Relaxed structures: Pm-3m ScAl3(100) on Fm-3m SrO(100)

4 cells of ScAl3(100) on 5 of SrO(100), with [001] along [01-3]; the film is strained by −0.2% and −0.2% in the plane and +0.3% along its normal. The learned potential PET-MAD placed the film on the substrate, for up to three pairs of terminations. DFT then relaxed up to 6 Å on each side of the interface, with the rest of the substrate held and the rest of the film rigid, and the same atoms of each slab alone.

The interface (36 Al, 35 O, 12 Sc and 35 Sr atoms), relaxed in r2SCAN+rVV10:
118
Lattice="3.6408 7.2816 0 -7.2816 3.6408 0 0 0 43.2" pbc="T T F"
Sr 0 0 7.205
Sr -3.641 3.641 7.205
Sr 0 3.641 7.205
Sr -3.641 7.282 7.205
Sr 0 7.282 7.205
O -1.821 1.816 7.276
O -5.462 5.457 7.276
O -1.822 5.457 7.276
O 1.819 5.457 7.276
O -1.822 9.098 7.276
O -0.001 0.001 9.756
Sr -1.82 1.822 9.755
O -3.642 3.642 9.756
O -0.001 3.642 9.756
Sr -5.461 5.463 9.755
Sr -1.82 5.463 9.755
Sr 1.821 5.463 9.755
O -3.642 7.283 9.756
O -0.001 7.283 9.756
Sr -1.82 9.104 9.755
Sr 0 0 12.336
O -1.82 1.82 12.336
Sr -3.641 3.641 12.336
Sr 0 3.641 12.336
O -5.461 5.461 12.336
O -1.82 5.461 12.336
O 1.82 5.461 12.336
Sr -3.641 7.282 12.336
Sr 0 7.282 12.336
O -1.82 9.102 12.336
O 0 0 14.911
Sr -1.82 1.82 14.911
O -3.641 3.641 14.911
O 0 3.641 14.911
Sr -5.461 5.461 14.911
Sr -1.82 5.461 14.911
Sr 1.82 5.461 14.911
O -3.641 7.282 14.911
O 0 7.282 14.911
Sr -1.82 9.102 14.911
Sr 0 0 17.485
O -1.82 1.82 17.485
Sr -3.641 3.641 17.485
Sr 0 3.641 17.485
O -5.461 5.461 17.485
O -1.82 5.461 17.485
O 1.82 5.461 17.485
Sr -3.641 7.282 17.485
Sr 0 7.282 17.485
O -1.82 9.102 17.485
Sr -1.826 1.815 20.049
Sr -5.47 5.448 20.005
Sr -1.828 5.449 20.023
Sr 1.826 5.448 20.021
O -0.023 7.298 20.045
O -7.213 3.643 20.116
O -3.71 3.643 20.122
O 0.035 3.589 20.052
O -3.654 7.259 20.085
Sr -1.812 9.094 20.107
O -1.813 1.79 22.436
O 1.853 5.4 22.388
O -1.833 5.464 22.382
Sr 0.07 7.15 22.622
Sr -0.08 3.682 22.674
Sr -3.708 7.23 22.682
Sr -3.48 3.632 22.797
Sr 3.514 7.271 22.752
O -1.739 9.133 22.939
O -5.543 5.477 23.332
Al -1.85 8.879 24.738
Al -5.633 5.607 25.166
Al -4.209 9.147 25.736
Al -1.257 1.119 25.783
Al -2.041 3.781 25.831
Al -2.906 6.371 25.775
Al 0.542 4.574 25.855
Al -0.171 7.205 25.875
Sc -6.583 3.717 27.626
Al -3.873 4.631 27.729
Sc -3.055 1.901 27.827
Al -0.302 2.804 27.834
Sc -4.847 7.305 27.824
Al -2.136 8.213 27.762
Al 1.567 6.445 27.853
Sc -1.167 5.536 27.959
Al -4.841 2.805 29.846
Al -1.178 0.963 29.874
Al -2.113 3.698 29.895
Al 0.649 4.609 29.917
Al -5.741 5.505 29.851
Al -3.017 6.435 29.895
Al -0.275 7.363 29.914
Al -3.902 9.172 29.862
Sc -3.007 1.883 31.924
Al -0.275 2.794 31.929
Sc -6.648 3.703 31.924
Al -3.916 4.614 31.929
Sc -1.187 5.524 31.924
Al 1.546 6.435 31.929
Sc -4.828 7.344 31.924
Al -2.095 8.255 31.929
Al -1.184 0.979 33.998
Al -4.825 2.799 33.998
Al -2.097 3.708 33.998
Al 0.636 4.62 33.998
Al -5.738 5.528 33.998
Al -3.004 6.44 33.998
Al -0.277 7.348 33.998
Al -3.918 9.169 33.998
Sc -3.01 1.886 36.008
Al -0.276 2.799 36.033
Sc -6.651 3.707 36.008
Al -3.917 4.619 36.033
Sc -1.189 5.527 36.008
Al 1.544 6.439 36.033
Sc -4.83 7.348 36.008
Al -2.097 8.26 36.033

The strained slab of Pm-3m ScAl3(100) alone (36 Al and 12 Sc atoms), relaxed in r2SCAN+rVV10:
48
Lattice="3.6408 7.2816 0 -7.2816 3.6408 0 0 0 24" pbc="T T F"
Al -1.193 0.935 6.853
Al -4.833 2.756 6.853
Al -2.103 3.666 6.854
Al 0.628 4.576 6.853
Al -5.744 5.486 6.854
Al -3.013 6.397 6.853
Al -0.282 7.307 6.854
Al -3.923 9.127 6.854
Sc -3.013 1.846 8.942
Al -0.282 2.756 8.871
Sc -6.654 3.666 8.942
Al -3.923 4.576 8.871
Sc -1.192 5.486 8.942
Al 1.538 6.396 8.871
Sc -4.833 7.307 8.942
Al -2.103 8.217 8.871
Al -1.192 0.935 10.996
Al -4.833 2.756 10.995
Al -2.103 3.665 10.996
Al 0.628 4.576 10.996
Al -5.744 5.486 10.996
Al -3.013 6.397 10.995
Al -0.282 7.306 10.996
Al -3.923 9.127 10.996
Sc -3.013 1.845 13.035
Al -0.281 2.756 13.04
Sc -6.654 3.665 13.035
Al -3.922 4.576 13.04
Sc -1.193 5.486 13.035
Al 1.54 6.397 13.04
Sc -4.834 7.306 13.035
Al -2.101 8.217 13.04
Al -1.19 0.941 15.109
Al -4.831 2.761 15.109
Al -2.103 3.669 15.109
Al 0.631 4.582 15.109
Al -5.744 5.49 15.109
Al -3.01 6.402 15.109
Al -0.283 7.31 15.109
Al -3.923 9.13 15.109
Sc -3.016 1.848 17.119
Al -0.282 2.76 17.144
Sc -6.656 3.669 17.119
Al -3.923 4.581 17.144
Sc -1.195 5.489 17.119
Al 1.538 6.401 17.144
Sc -4.836 7.309 17.119
Al -2.103 8.222 17.144

The interface (36 Al, 35 O, 12 Sc and 35 Sr atoms), relaxed in r2SCAN+rVV10:
118
Lattice="3.6408 7.2816 0 -7.2816 3.6408 0 0 0 43.2" pbc="T T F"
Sr 0 0 7.133
Sr -3.641 3.641 7.133
Sr 0 3.641 7.133
Sr -3.641 7.282 7.133
Sr 0 7.282 7.133
O -1.821 1.816 7.204
O -5.462 5.457 7.204
O -1.822 5.457 7.204
O 1.819 5.457 7.204
O -1.822 9.098 7.204
O -0.001 0.001 9.684
Sr -1.82 1.822 9.683
O -3.642 3.642 9.684
O -0.001 3.642 9.684
Sr -5.461 5.463 9.683
Sr -1.82 5.463 9.683
Sr 1.821 5.463 9.683
O -3.642 7.283 9.684
O -0.001 7.283 9.684
Sr -1.82 9.104 9.683
Sr 0 0 12.264
O -1.82 1.82 12.264
Sr -3.641 3.641 12.264
Sr 0 3.641 12.264
O -5.461 5.461 12.264
O -1.82 5.461 12.264
O 1.82 5.461 12.264
Sr -3.641 7.282 12.264
Sr 0 7.282 12.264
O -1.82 9.102 12.264
O 0 0 14.839
Sr -1.82 1.82 14.839
O -3.641 3.641 14.839
O 0 3.641 14.839
Sr -5.461 5.461 14.839
Sr -1.82 5.461 14.839
Sr 1.82 5.461 14.839
O -3.641 7.282 14.839
O 0 7.282 14.839
Sr -1.82 9.102 14.839
Sr 0 0 17.413
O -1.82 1.82 17.413
Sr -3.641 3.641 17.413
Sr 0 3.641 17.413
O -5.461 5.461 17.413
O -1.82 5.461 17.413
O 1.82 5.461 17.413
Sr -3.641 7.282 17.413
Sr 0 7.282 17.413
O -1.82 9.102 17.413
Sr -1.844 1.813 19.958
O -0.007 3.646 20.012
O -7.237 3.704 19.999
O -3.667 3.712 20.025
Sr -1.835 5.448 19.954
Sr -5.461 5.479 19.954
Sr 1.84 5.467 19.968
O -3.631 7.207 20.017
O -0.045 7.215 19.997
Sr -1.827 9.095 19.983
O -1.87 1.784 22.305
O 1.873 5.516 22.324
O -1.816 9.07 22.35
Sr -0.075 0.053 22.616
Sr -0.034 3.66 22.593
Sr 0.096 7.248 22.62
Sr -3.713 3.456 22.682
Sr -3.599 7.434 22.702
O -1.905 5.172 23.218
O -5.503 5.753 23.218
Sc -1.928 4.838 25.233
Sc -5.546 6.077 25.236
Al -1.076 1.821 25.835
Al 0.835 5.431 25.868
Al -4.627 3.544 25.991
Al -2.899 7.349 26.015
Sc -0.151 8.154 25.962
Sc -3.748 10.014 25.96
Al -0.126 3.623 27.741
Al -2.794 2.761 27.83
Al -6.479 4.6 27.82
Al -3.764 5.441 27.767
Al -1.049 6.291 27.827
Al -4.736 8.13 27.834
Al 1.697 7.27 27.884
Al -1.944 9.091 27.913
Al -1.03 1.82 29.902
Al -4.667 3.64 29.901
Sc -1.947 4.538 29.915
Al 0.777 5.43 29.902
Sc -5.588 6.352 29.914
Al -2.867 7.251 29.9
Sc -0.126 8.165 29.881
Sc -3.766 10.007 29.881
Al -2.858 2.715 31.943
Al -0.125 3.624 31.943
Al -6.499 4.536 31.943
Al -3.766 5.444 31.943
Al -1.038 6.356 31.943
Al 1.695 7.265 31.943
Al -4.678 8.177 31.943
Al -1.946 9.085 31.943
Al -1.037 1.805 34.035
Al -4.678 3.625 34.035
Sc -1.949 4.534 33.974
Al 0.784 5.446 34.035
Sc -5.589 6.354 33.974
Al -2.857 7.266 34.035
Sc -0.128 8.175 33.974
Sc -3.769 9.995 33.974
Al -2.858 2.714 36.077
Al -0.127 3.628 36.08
Al -6.499 4.535 36.077
Al -3.768 5.449 36.08
Al -1.038 6.355 36.077
Al 1.693 7.269 36.08
Al -4.678 8.176 36.077
Al -1.948 9.089 36.08

The strained slab of Pm-3m ScAl3(100) alone (36 Al and 12 Sc atoms), relaxed in r2SCAN+rVV10:
48
Lattice="3.6408 7.2816 0 -7.2816 3.6408 0 0 0 24" pbc="T T F"
Sc -1.962 4.534 6.844
Sc -5.602 6.355 6.844
Sc -0.141 8.175 6.844
Sc -3.782 9.996 6.844
Al -1.051 1.804 6.973
Al -4.692 3.624 6.973
Al 0.769 5.444 6.973
Al -2.872 7.265 6.973
Al -2.872 2.714 8.902
Al -0.141 3.624 8.902
Al -6.513 4.534 8.902
Al -3.782 5.444 8.902
Al -1.052 6.355 8.902
Al 1.679 7.265 8.902
Al -4.692 8.175 8.902
Al -1.961 9.085 8.902
Al -1.051 1.804 10.968
Al -4.692 3.624 10.968
Sc -1.961 4.534 10.953
Al 0.769 5.444 10.968
Sc -5.602 6.354 10.953
Al -2.872 7.265 10.968
Sc -0.141 8.175 10.953
Sc -3.782 9.995 10.953
Al -2.873 2.714 13.006
Al -0.14 3.623 13.007
Al -6.514 4.535 13.006
Al -3.781 5.443 13.007
Al -1.052 6.355 13.006
Al 1.68 7.264 13.007
Al -4.693 8.175 13.006
Al -1.96 9.084 13.007
Sc -1.963 4.533 15.037
Sc -5.604 6.353 15.037
Sc -0.143 8.174 15.037
Sc -3.784 9.994 15.037
Al -1.051 1.804 15.098
Al -4.692 3.624 15.098
Al 0.769 5.445 15.098
Al -2.872 7.265 15.098
Al -2.873 2.713 17.141
Al -0.142 3.627 17.144
Al -6.513 4.534 17.141
Al -3.783 5.447 17.144
Al -1.052 6.354 17.141
Al 1.678 7.268 17.144
Al -4.693 8.175 17.141
Al -1.962 9.088 17.144
